Relaxed structures: LiLuSTe

Films of LiLuSTe with (11-20) faces were cut to different thicknesses. Each has the bulk's composition, and bare surfaces. Indices refer to the conventional cell of the ordered crystal (P3m1). The in-plane lattice was held at the bulk's, and all atoms relaxed.

LiLuSTe (P3m1), relaxed in PBEsol:
{"group": "P3m1", "cell": {"a": 4.081, "c": 6.878}, "sites": [["Li", "1a", 0, 0, 0.9995], ["Lu", "1b", "1/3", "2/3", 0.4785], ["S", "1a", 0, 0, 0.6542], ["Te", "1c", "2/3", "1/3", 0.2014]]}

LiLuSTe (P3m1), relaxed in r2SCAN+D3(BJ)+SOC:
{"group": "P3m1", "cell": {"a": 4.103, "c": 6.845}, "sites": [["Li", "1a", 0, 0, 0.0005], ["Lu", "1b", "1/3", "2/3", 0.4784], ["S", "1a", 0, 0, 0.6558], ["Te", "1c", "2/3", "1/3", 0.1988]]}

The (11-20) surface of LiLuSTe (P3m1), 6.1 Å film, relaxed in HSE06:
12
Lattice="6.9099 0 0 0 7.1691 0 0 0 17.0815" pbc="T T F"
Te 5.357 6.046 6.243
S 2.436 3.343 6.546
Li 0.213 4.007 6.497
Lu 3.628 1.145 6.781
Te 5.67 2.411 8.541
Lu 3.61 4.667 8.541
S 2.25 7.028 8.541
Li 6.654 6.995 8.541
Lu 3.628 1.145 10.3
S 2.436 3.343 10.536
Li 0.213 4.007 10.584
Te 5.357 6.046 10.838

The (11-20) surface of LiLuSTe (P3m1), 6.1 Å film, relaxed in PBEsol:
12
Lattice="6.878 0 0 0 7.0693 0 0 0 17.0815" pbc="T T F"
Te 5.316 5.953 6.255
Li 0.208 3.943 6.521
S 2.439 3.311 6.567
Lu 3.62 1.131 6.808
Te 5.652 2.384 8.541
Lu 3.593 4.607 8.541
S 2.238 6.936 8.541
Li 6.614 6.881 8.541
Lu 3.62 1.131 10.273
S 2.439 3.311 10.514
Li 0.208 3.943 10.561
Te 5.316 5.953 10.826

The (11-20) surface of LiLuSTe (P3m1), 6.1 Å film, relaxed in r2SCAN:
12
Lattice="6.9182 0 0 0 7.155 0 0 0 17.0815" pbc="T T F"
Te 5.357 6.042 6.233
Li 0.204 3.987 6.48
S 2.442 3.336 6.559
Lu 3.637 1.144 6.791
Te 5.674 2.413 8.541
Lu 3.613 4.658 8.541
S 2.262 7.013 8.541
Li 6.674 6.982 8.541
Lu 3.637 1.144 10.291
S 2.442 3.336 10.523
Li 0.204 3.987 10.601
Te 5.357 6.042 10.848

The (11-20) surface of LiLuSTe (P3m1), 6.1 Å film, relaxed in r2SCAN+D3(BJ)+SOC:
12
Lattice="6.8452 0 0 0 7.1071 0 0 0 17.0815" pbc="T T F"
Te 5.316 6.007 6.225
Li 0.184 3.942 6.486
S 2.417 3.328 6.554
Lu 3.596 1.139 6.791
Te 5.636 2.396 8.541
Lu 3.58 4.632 8.541
Li 6.6 6.922 8.541
S 2.225 6.968 8.541
Lu 3.596 1.139 10.29
S 2.417 3.328 10.527
Li 0.184 3.942 10.596
Te 5.316 6.007 10.857

The (11-20) surface of LiLuSTe (P3m1), 8.2 Å film, relaxed in HSE06:
16
Lattice="6.9099 0 0 0 7.1691 0 0 0 19.1222" pbc="T T F"
Te 5.339 6.085 6.145
S 2.372 3.303 6.508
Li 0.117 3.933 6.607
Lu 3.652 1.161 6.948
Li 6.868 7.157 8.199
Lu 3.61 4.708 8.279
Te 5.64 2.447 8.602
S 2.341 7.051 8.696
S 2.341 3.467 10.426
Te 5.64 6.031 10.52
Lu 3.61 1.124 10.843
Li 6.868 3.572 10.923
Lu 3.652 4.745 12.174
Li 0.117 0.348 12.516
S 2.372 6.888 12.615
Te 5.339 2.501 12.977

The (11-20) surface of LiLuSTe (P3m1), 8.2 Å film, relaxed in PBEsol:
16
Lattice="6.878 0 0 0 7.0693 0 0 0 19.1222" pbc="T T F"
Te 5.289 5.992 6.164
S 2.365 3.255 6.55
Li 0.107 3.878 6.649
Lu 3.649 1.144 7.001
Li 6.847 7.064 8.175
Lu 3.594 4.644 8.299
Te 5.617 2.415 8.643
S 2.332 6.955 8.725
S 2.332 3.42 10.397
Te 5.617 5.949 10.48
Lu 3.594 1.109 10.823
Li 6.847 3.529 10.947
Lu 3.649 4.679 12.122
Li 0.107 0.344 12.473
S 2.365 6.79 12.572
Te 5.289 2.457 12.958

The (11-20) surface of LiLuSTe (P3m1), 8.2 Å film, relaxed in r2SCAN:
16
Lattice="6.9182 0 0 0 7.155 0 0 0 19.1222" pbc="T T F"
Te 5.329 6.078 6.137
S 2.377 3.293 6.524
Li 0.107 3.919 6.582
Lu 3.66 1.159 6.963
Li 6.886 7.143 8.195
Lu 3.616 4.699 8.279
Te 5.647 2.446 8.599
S 2.353 7.037 8.703
S 2.353 3.459 10.419
Te 5.647 6.024 10.523
Lu 3.616 1.121 10.844
Li 6.886 3.566 10.927
Lu 3.66 4.737 12.16
Li 0.107 0.342 12.541
S 2.377 6.871 12.598
Te 5.329 2.501 12.985

The (11-20) surface of LiLuSTe (P3m1), 8.2 Å film, relaxed in r2SCAN+D3(BJ)+SOC:
16
Lattice="6.8452 0 0 0 7.1071 0 0 0 19.1222" pbc="T T F"
Te 5.281 6.04 6.13
S 2.35 3.281 6.52
Li 0.093 3.887 6.59
Lu 3.619 1.152 6.969
Li 6.809 7.085 8.193
Lu 3.583 4.671 8.285
Te 5.606 2.426 8.61
S 2.319 6.992 8.715
S 2.319 3.439 10.407
Te 5.606 5.98 10.512
Lu 3.583 1.117 10.837
Li 6.809 3.532 10.93
Lu 3.619 4.706 12.153
Li 0.093 0.334 12.532
S 2.35 6.834 12.602
Te 5.281 2.486 12.992

The (11-20) surface of LiLuSTe (P3m1), 10.2 Å film, relaxed in HSE06:
20
Lattice="6.9099 0 0 0 7.1691 0 0 0 21.1629" pbc="T T F"
Te 5.317 6.072 6.139
Li 0.124 3.977 6.523
S 2.365 3.339 6.582
Lu 3.622 1.166 6.844
Li 6.78 7.06 8.298
Lu 3.636 4.723 8.403
Te 5.646 2.412 8.501
S 2.311 7.077 8.629
Lu 3.618 1.173 10.581
S 2.49 3.569 10.581
Li 0.133 3.66 10.581
Te 5.55 5.975 10.581
S 2.311 7.077 12.534
Te 5.646 2.412 12.662
Lu 3.636 4.723 12.759
Li 6.78 7.06 12.865
Lu 3.622 1.166 14.319
S 2.365 3.339 14.58
Li 0.124 3.977 14.64
Te 5.317 6.072 15.024

The (11-20) surface of LiLuSTe (P3m1), 10.2 Å film, relaxed in PBEsol:
20
Lattice="6.878 0 0 0 7.0693 0 0 0 21.1629" pbc="T T F"
Te 5.265 5.98 6.168
S 2.355 3.297 6.645
Li 0.111 3.918 6.561
Lu 3.61 1.149 6.906
Li 6.749 6.949 8.302
Lu 3.626 4.661 8.436
Te 5.624 2.381 8.536
S 2.302 6.978 8.672
Lu 3.609 1.161 10.581
S 2.493 3.53 10.581
Li 0.148 3.617 10.581
Te 5.529 5.897 10.581
S 2.302 6.978 12.491
Te 5.624 2.381 12.627
Lu 3.626 4.661 12.727
Li 6.749 6.949 12.861
Lu 3.61 1.149 14.257
S 2.355 3.297 14.518
Li 0.111 3.918 14.602
Te 5.265 5.98 14.995

The (11-20) surface of LiLuSTe (P3m1), 10.2 Å film, relaxed in r2SCAN:
20
Lattice="6.9182 0 0 0 7.155 0 0 0 21.1629" pbc="T T F"
Te 5.305 6.066 6.129
Li 0.111 3.962 6.497
S 2.364 3.331 6.606
Lu 3.625 1.165 6.862
Li 6.797 7.045 8.292
Lu 3.643 4.715 8.408
Te 5.65 2.411 8.498
S 2.323 7.063 8.644
Lu 3.634 1.171 10.581
Li 0.143 3.649 10.581
S 2.505 3.561 10.581
Te 5.561 5.965 10.581
S 2.323 7.063 12.519
Te 5.65 2.411 12.665
Lu 3.643 4.715 12.755
Li 6.797 7.045 12.871
Lu 3.625 1.165 14.301
S 2.364 3.331 14.557
Li 0.111 3.962 14.666
Te 5.305 6.066 15.034

The (11-20) surface of LiLuSTe (P3m1), 10.2 Å film, relaxed in r2SCAN+D3(BJ)+SOC:
20
Lattice="6.8452 0 0 0 7.1071 0 0 0 21.1629" pbc="T T F"
Te 5.258 6.029 6.13
Li 0.094 3.926 6.508
S 2.336 3.32 6.611
Lu 3.582 1.157 6.874
Li 6.723 6.987 8.296
Lu 3.609 4.687 8.42
Te 5.61 2.392 8.509
S 2.287 7.017 8.659
Lu 3.601 1.167 10.581
S 2.472 3.543 10.581
Li 0.133 3.62 10.581
Te 5.523 5.927 10.581
S 2.287 7.017 12.504
Te 5.61 2.392 12.654
Lu 3.609 4.687 12.743
Li 6.723 6.987 12.867
Lu 3.582 1.157 14.289
S 2.336 3.32 14.552
Li 0.094 3.926 14.655
Te 5.258 6.029 15.033

The (11-20) surface of LiLuSTe (P3m1), 12.2 Å film, relaxed in HSE06:
24
Lattice="6.9099 0 0 0 7.1691 0 0 0 23.2037" pbc="T T F"
Te 5.288 6.086 6.109
Li 0.092 3.97 6.518
S 2.339 3.33 6.553
Lu 3.606 1.168 6.887
Li 6.808 7.105 8.213
Lu 3.613 4.727 8.34
Te 5.639 2.432 8.503
S 2.316 7.08 8.683
S 2.448 3.55 10.527
Te 5.575 5.968 10.489
Lu 3.655 1.176 10.694
Li 0.075 3.591 10.682
Li 0.075 0.006 12.521
Lu 3.655 4.76 12.51
Te 5.575 2.384 12.714
S 2.448 7.135 12.676
S 2.316 3.496 14.521
Te 5.639 6.016 14.701
Lu 3.613 1.143 14.864
Li 6.808 3.52 14.991
Lu 3.606 4.753 16.316
Li 0.092 0.386 16.686
S 2.339 6.915 16.651
Te 5.288 2.501 17.094

The (11-20) surface of LiLuSTe (P3m1), 12.2 Å film, relaxed in PBEsol:
24
Lattice="6.878 0 0 0 7.0693 0 0 0 23.2037" pbc="T T F"
Te 5.228 5.993 6.156
S 2.322 3.284 6.632
Li 0.072 3.912 6.568
Lu 3.592 1.151 6.972
Li 6.783 7.003 8.222
Lu 3.594 4.663 8.389
Te 5.616 2.403 8.555
S 2.307 6.983 8.751
S 2.449 3.501 10.542
Te 5.556 5.887 10.489
Lu 3.655 1.163 10.715
Li 0.089 3.543 10.711
Li 0.089 0.008 12.493
Lu 3.655 4.698 12.489
Te 5.556 2.352 12.715
S 2.449 7.035 12.662
S 2.307 3.449 14.453
Te 5.616 5.938 14.648
Lu 3.594 1.128 14.815
Li 6.783 3.468 14.981
Lu 3.592 4.685 16.232
Li 0.072 0.378 16.635
S 2.322 6.818 16.571
Te 5.228 2.458 17.048

The (11-20) surface of LiLuSTe (P3m1), 12.2 Å film, relaxed in r2SCAN:
24
Lattice="6.9182 0 0 0 7.155 0 0 0 23.2037" pbc="T T F"
Te 5.271 6.079 6.102
Li 0.075 3.956 6.492
S 2.334 3.321 6.582
Lu 3.606 1.167 6.908
Li 6.825 7.091 8.206
Lu 3.618 4.719 8.347
Te 5.642 2.431 8.499
S 2.326 7.067 8.701
S 2.464 3.542 10.533
Te 5.586 5.958 10.489
Lu 3.671 1.174 10.699
Li 0.087 3.581 10.679
Li 0.087 0.004 12.525
Lu 3.671 4.751 12.504
Te 5.586 2.381 12.715
S 2.464 7.12 12.67
S 2.326 3.489 14.503
Te 5.642 6.008 14.704
Lu 3.618 1.142 14.857
Li 6.825 3.514 14.998
Lu 3.606 4.745 16.295
S 2.334 6.899 16.622
Li 0.075 0.378 16.712
Te 5.271 2.501 17.102

The (11-20) surface of LiLuSTe (P3m1), 12.2 Å film, relaxed in r2SCAN+D3(BJ)+SOC:
24
Lattice="6.8452 0 0 0 7.1071 0 0 0 23.2037" pbc="T T F"
Te 5.222 6.041 6.108
Li 0.058 3.921 6.509
S 2.306 3.308 6.592
Lu 3.563 1.159 6.928
Li 6.75 7.033 8.215
Lu 3.582 4.69 8.365
Te 5.601 2.411 8.52
S 2.289 7.021 8.724
S 2.431 3.522 10.536
Te 5.547 5.919 10.49
Lu 3.637 1.169 10.704
Li 0.08 3.555 10.688
Li 0.08 0.002 12.516
Lu 3.637 4.723 12.5
Te 5.547 2.365 12.714
S 2.431 7.076 12.668
S 2.289 3.467 14.479
Te 5.601 5.965 14.683
Lu 3.582 1.136 14.838
Li 6.75 3.48 14.989
Lu 3.563 4.713 16.275
S 2.306 6.862 16.612
Li 0.058 0.368 16.694
Te 5.222 2.487 17.095
